Relaxed crystal structures

TiSi2N4 (P-3m1), relaxed in r2SCAN+rVV10:
{"group": "P-3m1", "cell": {"a": 2.932, "c": 9.57}, "sites": [["Ti", "1a", 0, 0, 0], ["N", "2d", "1/3", "2/3", 0.1173], ["Si", "2d", "1/3", "2/3", 0.2988], ["N", "2d", "2/3", "1/3", 0.3497]]}

Si4C4F (P-3m1), relaxed in r2SCAN+rVV10:
{"group": "P-3m1", "cell": {"a": 3.076, "c": 23.387}, "sites": [["C", "2c", 0, 0, 0.0347], ["Si", "2d", "1/3", "2/3", 0.0624], ["C", "2d", "1/3", "2/3", 0.1429], ["Si", "2d", "2/3", "1/3", 0.1697], ["C", "2d", "2/3", "1/3", 0.2503], ["Si", "2c", 0, 0, 0.2772], ["C", "2c", 0, 0, 0.358], ["Si", "2d", "1/3", "2/3", 0.3838], ["F", "2d", "1/3", "2/3", 0.4513]]}

Si7C7F (P-3m1), relaxed in r2SCAN+rVV10:
{"group": "P-3m1", "cell": {"a": 3.073, "c": 38.551}, "sites": [["C", "2c", 0, 0, 0.0211], ["Si", "2d", "1/3", "2/3", 0.0378], ["C", "2d", "1/3", "2/3", 0.0867], ["Si", "2d", "2/3", "1/3", 0.1031], ["C", "2d", "2/3", "1/3", 0.1521], ["Si", "2d", "1/3", "2/3", 0.1685], ["C", "2d", "1/3", "2/3", 0.2175], ["Si", "2d", "2/3", "1/3", 0.234], ["C", "2d", "2/3", "1/3", 0.2829], ["Si", "2d", "1/3", "2/3", 0.2994], ["C", "2d", "1/3", "2/3", 0.3484], ["Si", "2d", "2/3", "1/3", 0.3648], ["C", "2d", "2/3", "1/3", 0.4139], ["Si", "2d", "1/3", "2/3", 0.4295], ["F", "2d", "1/3", "2/3", 0.4705]]}

Si10C10F (P-3m1), relaxed in r2SCAN+rVV10:
{"group": "P-3m1", "cell": {"a": 3.073, "c": 53.685}, "sites": [["C", "2c", 0, 0, 0.0151], ["Si", "2d", "1/3", "2/3", 0.0272], ["C", "2d", "1/3", "2/3", 0.0622], ["Si", "2d", "2/3", "1/3", 0.074], ["C", "2d", "2/3", "1/3", 0.1092], ["Si", "2d", "1/3", "2/3", 0.121], ["C", "2d", "1/3", "2/3", 0.1562], ["Si", "2d", "2/3", "1/3", 0.168], ["C", "2d", "2/3", "1/3", 0.2032], ["Si", "2d", "1/3", "2/3", 0.215], ["C", "2d", "1/3", "2/3", 0.2502], ["Si", "2d", "2/3", "1/3", 0.262], ["C", "2d", "2/3", "1/3", 0.2972], ["Si", "2d", "1/3", "2/3", 0.309], ["C", "2d", "1/3", "2/3", 0.3442], ["Si", "2d", "2/3", "1/3", 0.356], ["C", "2d", "2/3", "1/3", 0.3911], ["Si", "2d", "1/3", "2/3", 0.403], ["C", "2d", "1/3", "2/3", 0.4382], ["Si", "2d", "2/3", "1/3", 0.4494], ["F", "2d", "2/3", "1/3", 0.4788]]}

AlSi3C3NF (P-3m1), relaxed in r2SCAN+rVV10:
{"group": "P-3m1", "cell": {"a": 3.079, "c": 23.451}, "sites": [["C", "2c", 0, 0, 0.0347], ["Si", "2d", "1/3", "2/3", 0.0622], ["C", "2d", "1/3", "2/3", 0.1425], ["Si", "2d", "2/3", "1/3", 0.1692], ["C", "2d", "2/3", "1/3", 0.2496], ["Si", "2c", 0, 0, 0.2763], ["N", "2c", 0, 0, 0.3512], ["Al", "2d", "1/3", "2/3", 0.3823], ["F", "2d", "1/3", "2/3", 0.4512]]}

Si9C9F (P-3m1), relaxed in r2SCAN+rVV10:
{"group": "P-3m1", "cell": {"a": 3.072, "c": 48.666}, "sites": [["C", "2c", 0, 0, 0.0167], ["Si", "2d", "1/3", "2/3", 0.0301], ["C", "2d", "1/3", "2/3", 0.0688], ["Si", "2c", 0, 0, 0.0818], ["C", "2c", 0, 0, 0.1206], ["Si", "2d", "1/3", "2/3", 0.1337], ["C", "2d", "1/3", "2/3", 0.1725], ["Si", "2c", 0, 0, 0.1855], ["C", "2c", 0, 0, 0.2243], ["Si", "2d", "1/3", "2/3", 0.2373], ["C", "2d", "1/3", "2/3", 0.2761], ["Si", "2c", 0, 0, 0.2892], ["C", "2c", 0, 0, 0.328], ["Si", "2d", "1/3", "2/3", 0.341], ["C", "2d", "1/3", "2/3", 0.3798], ["Si", "2c", 0, 0, 0.3929], ["C", "2c", 0, 0, 0.4317], ["Si", "2d", "1/3", "2/3", 0.4441], ["F", "2d", "1/3", "2/3", 0.4766]]}

Si9C9F (P3m1), relaxed in r2SCAN+rVV10:
{"group": "P3m1", "cell": {"a": 3.076, "c": 48.56}, "sites": [["F", "1c", "2/3", "1/3", 0.0235], ["Si", "1c", "2/3", "1/3", 0.056], ["C", "1a", 0, 0, 0.0687], ["C", "1a", 0, 0, 0.1024], ["Si", "1b", "1/3", "2/3", 0.1156], ["C", "1b", "1/3", "2/3", 0.1545], ["Si", "1c", "2/3", "1/3", 0.1673], ["C", "1c", "2/3", "1/3", 0.2062], ["Si", "1a", 0, 0, 0.2192], ["C", "1a", 0, 0, 0.2581], ["Si", "1c", "2/3", "1/3", 0.271], ["C", "1c", "2/3", "1/3", 0.3098], ["Si", "1b", "1/3", "2/3", 0.3228], ["C", "1b", "1/3", "2/3", 0.3616], ["Si", "1a", 0, 0, 0.3746], ["C", "1a", 0, 0, 0.4135], ["Si", "1b", "1/3", "2/3", 0.4264], ["C", "1b", "1/3", "2/3", 0.4653], ["Si", "1c", "2/3", "1/3", 0.4782], ["C", "1c", "2/3", "1/3", 0.517], ["Si", "1a", 0, 0, 0.53], ["C", "1a", 0, 0, 0.569], ["Si", "1c", "2/3", "1/3", 0.5818], ["C", "1c", "2/3", "1/3", 0.6207], ["Si", "1b", "1/3", "2/3", 0.6336], ["C", "1b", "1/3", "2/3", 0.6724], ["Si", "1a", 0, 0, 0.6854], ["C", "1a", 0, 0, 0.7244], ["Si", "1b", "1/3", "2/3", 0.7372], ["C", "1b", "1/3", "2/3", 0.7761], ["Si", "1c", "2/3", "1/3", 0.789], ["C", "1c", "2/3", "1/3", 0.8278], ["Si", "1a", 0, 0, 0.8408], ["C", "1a", 0, 0, 0.8798], ["Si", "1c", "2/3", "1/3", 0.8927], ["C", "1c", "2/3", "1/3", 0.9316], ["Si", "1b", "1/3", "2/3", 0.944], ["F", "1b", "1/3", "2/3", 0.9766]]}
